Relaxed structures from a DFT study of the aqueous cleavage of the Si-O bond of SiF3-OSi(OH)3 (a cluster model of SiO2) by HO2⁻ (keeping its O-O bond); 3 further explicit waters

They can include metastable forms and fragments. Learned potentials proposed many of the starting structures.

The reactants' complex (3 F, 10 H, 9 O and 2 Si atoms, charge -1, singlet), relaxed in B3LYP-D4 in a continuum of water:
24
pbc="F F F"
O 1.564 1.68 0.143
Si 0.832 1.152 -1.223
O -0.748 1.229 -1.271
O 1.594 2.028 -2.399
O 1.33 -0.432 -1.439
Si 1.52 -1.963 -1.154
F 0.614 -2.934 -2.026
F 1.489 -2.413 0.372
F 3.002 -2.373 -1.604
O -1.97 -1.024 -1.097
O -1.063 -1.719 -0.215
O -1.994 2.05 0.888
O 1.331 0.061 2.301
O -1.372 -0.279 2.054
H 1.496 1.103 0.948
H -1.204 -1.263 0.657
H 1.126 2.119 -3.242
H -1.499 -0.124 -1.223
H -1.533 1.792 0.028
H -2.929 2.151 0.657
H 1.726 -0.791 2.062
H 0.358 -0.109 2.306
H -1.975 -0.54 2.766
H -1.698 0.6 1.71

The products' complex (3 F, 10 H, 9 O and 2 Si atoms, charge -1, singlet), relaxed in B3LYP-D4 in a continuum of water:
24
pbc="F F F"
O -1.3 0.114 2.635
Si -0.874 1.254 1.559
O -1.837 1.372 0.247
O -1.041 2.655 2.399
O 0.676 0.947 1.109
Si -0.098 -1.226 -2.003
F -0.383 -2.642 -2.769
F 0.597 -0.591 -3.408
F -0.754 -1.863 -0.586
O 1.442 -0.957 -1.306
O 1.691 -1.364 0.054
O -0.585 -2.42 2.079
O -1.288 -0.05 -1.989
O 1.851 1.823 -1.129
H -1.03 -0.829 2.47
H -1.649 0.822 -0.555
H -1.093 3.481 1.897
H 1.33 -0.598 0.57
H 1.079 1.438 0.343
H -0.493 -2.33 1.109
H -1.235 0.58 -2.724
H 1.915 0.877 -1.38
H 0.31 -2.614 2.398
H 2.767 2.121 -1.018

An intermediate (3 F, 10 H, 9 O and 2 Si atoms, charge -1, singlet), relaxed in B3LYP-D4 in a continuum of water:
24
pbc="F F F"
O -2.032 -0.515 -1.535
Si -1.209 0.899 -1.567
O -1.412 1.755 -0.194
O -1.855 1.841 -2.743
O 0.365 0.679 -1.918
Si 1.733 -0.089 -1.405
F 2.719 0.894 -2.379
F 2.222 -1.399 -2.263
F 0.83 -1.161 -0.395
O -0.852 -2.648 1.039
O -1.994 -1.779 0.913
O 2.552 0.39 -0.025
O 1.534 0.197 2.496
O -1.113 0.413 2.146
H -2.013 -1.04 -0.699
H 1.776 -0.678 2.837
H -1.527 1.733 -3.648
H -1.744 -0.996 1.485
H 1.928 0.237 1.589
H 3.233 1.062 -0.175
H -1.314 1.301 0.681
H -0.135 0.326 2.331
H -1.514 0.774 2.951
H -0.179 -2.196 0.477

An intermediate (3 F, 10 H, 9 O and 2 Si atoms, charge -1, singlet), relaxed in B3LYP-D4 in a continuum of water:
24
pbc="F F F"
O 0.349 2.201 -0.243
Si 1.214 0.981 -0.933
O 0.439 0.114 -2.016
O 2.535 1.693 -1.622
O 1.743 0.02 0.308
Si 1.561 -1.265 1.264
F 0.419 -1.24 2.424
F 2.753 -0.877 2.351
F 2.291 -2.652 0.857
O 0.297 -2.248 -1.143
O 0.063 -1.957 0.245
O -2.17 0.34 -2.114
O -2.1 -0.757 0.343
O -1.258 1.376 1.867
H -0.24 1.962 0.508
H -1.917 0.021 0.922
H 3.033 2.325 -1.083
H 0.364 -1.293 -1.567
H -2.23 -0.372 -0.569
H -1.164 0.284 -2.158
H -0.887 -1.444 0.295
H -0.734 1.022 2.604
H -1.867 2.015 2.269
H -2.494 -0.25 -2.811

An intermediate (3 F, 10 H, 9 O and 2 Si atoms, charge -1, singlet), relaxed in B3LYP-D4 in a continuum of water:
24
pbc="F F F"
O 1.435 1.54 0.863
Si 1.509 0.871 -0.618
O 0.227 1.283 -1.551
O 2.818 1.454 -1.41
O 1.616 -0.747 -0.521
Si 0.894 -2.209 -0.313
F 0.971 -3.25 -1.576
F 0.118 -2.573 1.089
F 2.293 -2.901 0.323
O -0.775 -1.185 -2.191
O -0.734 -1.674 -0.831
O -0.255 0.422 2.607
O -2.204 -0.119 0.77
O -1.904 2.328 -0.38
H 0.828 1.125 1.539
H -2.135 1.493 0.098
H 3.698 1.188 -1.102
H -0.496 -0.241 -2.083
H -3.044 -0.55 0.986
H -1.017 0.174 2.027
H -1.72 -0.734 0.152
H -0.543 1.76 -1.122
H -1.683 2.967 0.315
H 0.1 -0.421 2.929

An intermediate (3 F, 10 H, 9 O and 2 Si atoms, charge -1, singlet), relaxed in B3LYP-D4 in a continuum of water:
24
pbc="F F F"
O -2.167 2.306 -1.622
Si -1.644 1.339 -0.397
O -0.979 2.416 0.635
O -2.943 0.579 0.28
O -0.584 0.232 -0.893
Si -0.283 -1.44 -0.743
F -0.555 -1.738 -2.377
F -1.879 -1.891 -0.353
F 0.278 -3.041 -0.55
O 0.097 -1.116 0.992
O 0.223 -2.255 1.881
O 2.609 1.163 -0.326
O 1.538 -1.041 -1.207
O 1.063 1.162 1.912
H -2.739 1.906 -2.293
H -0.256 2.069 1.213
H -2.875 -0.393 0.228
H 0.447 -2.978 1.26
H 1.933 -0.169 -0.868
H 2.357 1.921 -0.874
H 2.167 -1.748 -0.989
H 1.299 1.174 2.851
H 2.15 1.301 0.539
H 0.744 0.24 1.699

An intermediate (3 F, 10 H, 9 O and 2 Si atoms, charge -1, singlet), relaxed in B3LYP-D4 in a continuum of water:
24
pbc="F F F"
O -1.038 2.26 2.003
Si -1.332 0.769 1.384
O -1.701 -0.151 2.692
O -2.624 0.705 0.383
O 0.024 0.208 0.652
Si 1.041 1.073 -0.594
F 2.398 0.281 0.037
F 1.262 2.388 0.487
F 2.016 1.857 -1.755
O -0.427 2.017 -1.111
O -1.377 1.281 -1.934
O 0.884 -2.78 -1.084
O 0.682 -0.223 -1.747
O 0.775 -2.03 1.314
H -0.24 2.665 1.611
H -2.188 -0.975 2.545
H -2.387 0.885 -0.562
H -0.841 0.475 -2.16
H 0.088 -3.257 -1.366
H 0.771 -1.836 -1.409
H 1.221 -0.123 -2.546
H 0.478 -1.004 1.072
H 1.662 -2.012 1.713
H 0.853 -2.475 0.374

An intermediate (3 F, 10 H, 9 O and 2 Si atoms, charge -1, singlet), relaxed in B3LYP-D4 in a continuum of water:
24
pbc="F F F"
O -1.155 2.246 1.889
Si -1.363 0.721 1.353
O -1.69 -0.165 2.683
O -2.578 0.496 0.296
O 0.089 0.211 0.694
Si 1.093 1.157 -0.658
F 2.461 0.448 0.012
F 1.205 2.459 0.436
F 1.982 1.979 -1.827
O -0.469 1.94 -1.083
O -1.337 1.194 -1.981
O 0.653 -2.82 -1.068
O 0.777 -0.197 -1.722
O 0.938 -2.047 1.483
H -0.39 2.7 1.486
H -2.137 -1.017 2.576
H -2.344 0.7 -0.645
H -0.753 0.422 -2.205
H -0.241 -3.146 -1.256
H 0.646 -1.864 -1.339
H 1.361 -0.186 -2.494
H 0.493 -0.675 1.047
H 1.876 -2.061 1.729
H 0.884 -2.496 0.595

An intermediate (3 F, 10 H, 9 O and 2 Si atoms, charge -1, singlet), relaxed in B3LYP-D4 in a continuum of water:
24
pbc="F F F"
O 1.144 1.824 -1.977
Si 1.114 0.943 -0.598
O 2.581 0.193 -0.479
O 0.853 1.925 0.695
O 0.02 -0.231 -0.636
Si -1.463 -0.726 0.055
F -2.78 -1.396 0.88
F -1.497 -2.045 -0.983
F -2.441 0.263 -0.89
O -0.298 -2.105 1.234
O -0.001 -1.609 2.554
O 2.105 -2.412 0.291
O -1.226 0.373 1.394
O -1.496 2.353 -2.454
H 0.246 2.144 -2.245
H 3.382 0.709 -0.304
H 0.082 1.583 1.208
H -0.337 -0.678 2.448
H 2.421 -1.511 0.046
H 2.706 -2.715 0.989
H -2.028 0.522 1.915
H -1.824 3.18 -2.069
H 0.632 -2.229 0.836
H -1.896 1.645 -1.909
